Relaxed surfaces of BNaBe2O4 (I-42m)

Miller indices refer to the conventional cell with roughly a = 4.3 Å, c = 6.4 Å. A slab's termination, or an adsorbate's site, needn't be the most stable one. Unless it was free, the lattice is the bulk crystal's, which may come from another functional.

A (103) slab (12 B, 24 Be, 12 Na and 48 O atoms), relaxed in r2SCAN:
96
Lattice="4.2839 0 0 0 14.4651 0 0 0 26.6167" pbc="T T F"
Na 0.343 12.38 6.832
Na 2.309 5.754 6.883
O 0.204 5.714 7.494
O 2.542 12.57 7.532
O 2.991 3.573 7.566
O 0.984 10.478 7.647
Na 0.063 1.581 7.921
Be 4.274 4.255 8.006
Be 2.314 11.013 8.055
B 4.13 6.567 8.537
O 2.974 7.252 8.509
B 2.132 13.356 8.566
O 0.895 13.966 8.555
Be 2.364 3.214 8.937
Be 0.352 9.952 8.914
O 0.84 3.501 9.124
O 3.17 10.497 9.261
O 3.241 2.143 9.731
O 0.642 6.532 9.673
O 2.873 13.466 9.734
Be 2.025 7.402 9.784
O 1.367 9.065 9.865
Be 0.1 13.709 9.893
B 4.158 3.107 10.294
B 2.18 10.176 10.374
O 3.306 4.291 10.616
O 1.258 11.342 10.665
Be 4.127 5.713 10.853
Be 2.089 12.689 11.015
Na 2.058 1.065 11.076
O 2.844 6.808 11.155
Na 4.216 8.354 11.182
O 0.81 13.81 11.269
O 0.667 2.711 11.452
O 2.889 9.91 11.603
Be 1.971 3.858 11.684
O 1.186 5.317 11.888
Be 4.172 10.96 11.863
O 3.366 12.448 12.039
B 2.008 6.484 12.314
B 4.162 13.636 12.456
O 3.312 0.356 12.717
O 1.167 7.631 12.726
Be 4.124 1.869 12.752
Be 2.023 9.097 12.847
O 2.809 2.962 12.947
O 0.712 10.202 13.103
Na 4.099 4.552 13.186
Na 1.957 11.822 13.431
O 2.854 6.172 13.514
O 0.667 13.412 13.669
Be 4.165 7.276 13.77
Be 1.982 0.039 13.864
O 1.17 1.552 13.9
O 3.309 8.742 13.891
B 2.02 2.738 14.16
B 4.15 9.889 14.303
O 1.224 3.925 14.577
O 3.328 11.056 14.728
Be 2.03 5.414 14.753
Be 4.113 12.515 14.933
O 0.747 6.463 15.013
O 2.809 13.662 15.164
O 2.951 2.563 15.347
Na 2.074 8.019 15.434
Na 4.2 0.843 15.54
O 0.702 9.565 15.462
Be 4.231 3.684 15.601
Be 1.985 10.66 15.764
O 3.4 5.031 15.952
O 1.164 12.082 16
B 0.039 6.198 16.243
B 2.016 13.266 16.323
Be 2.242 2.664 16.724
O 3.509 7.308 16.752
Be 4.167 8.971 16.833
O 0.731 2.907 16.883
O 2.784 9.841 16.944
O 1.099 14.23 16.886
O 1.028 5.877 17.356
O 2.981 12.872 17.493
Be 2.494 6.421 17.703
Be 0.222 13.159 17.68
O 3.037 2.407 18.062
B 4.274 3.017 18.051
O 0.832 9.121 18.108
B 1.988 9.806 18.079
Be 0.172 5.361 18.562
Be 2.132 12.119 18.61
Na 2.205 0.327 18.696
O 3.126 5.896 18.969
O 0.4 3.803 19.085
O 2.346 10.659 19.123
O 0.849 12.8 19.05
Na 0.168 10.619 19.734
Na 2.485 3.993 19.784

A (103) slab (6 B, 12 Be, 6 Na and 24 O atoms), relaxed in r2SCAN with the first 18 atoms held:
48
Lattice="4.2839 0 0 -2.1419 7.2326 0 0 0 26.4099" pbc="T T F"
O -1.315 6.79 11.135
Na 2.142 1.144 11.342
O 0.827 2.73 11.549
Be 2.142 3.809 11.834
O 1.315 5.32 11.895
B 2.142 6.473 12.325
O 3.456 0.394 12.756
Be 0 1.906 12.817
O 2.969 2.984 13.102
Na 0 4.57 13.308
O -1.315 6.157 13.515
Be 2.142 0.003 13.8
O 1.315 1.514 13.861
B 2.142 2.667 14.291
O 1.315 3.821 14.722
Be 2.142 5.332 14.783
O 0.827 6.411 15.068
Na 0 0.764 15.274
Na 2.506 5.609 6.735
O 0.415 5.705 7.465
Na -0.04 1.764 7.704
O 3.073 3.709 7.794
Be 0.142 4.289 8.115
B -0.011 6.516 8.513
O -1.198 7.16 8.45
O 0.922 3.497 9.208
Be 2.438 3.636 9.189
O 0.754 6.471 9.663
Be 0.024 0.139 9.843
O 3.769 1.665 9.882
B 0.071 2.883 10.348
O -1.035 3.962 10.539
Be 0.047 5.793 10.926
O 2.991 2.377 15.432
Be 0 3.53 15.73
O -0.839 4.891 15.817
B 0.006 6.067 16.261
O -0.915 7.066 16.722
Be 2.232 2.215 16.845
O 0.767 2.733 16.933
O 0.941 5.72 17.372
Be 2.412 6.225 17.693
O 3.08 2.191 18.12
B 0.001 2.805 18.107
Be 0.115 5.147 18.591
O -1.242 5.672 18.952
O 0.389 3.654 19.111
Na 2.474 3.665 19.819
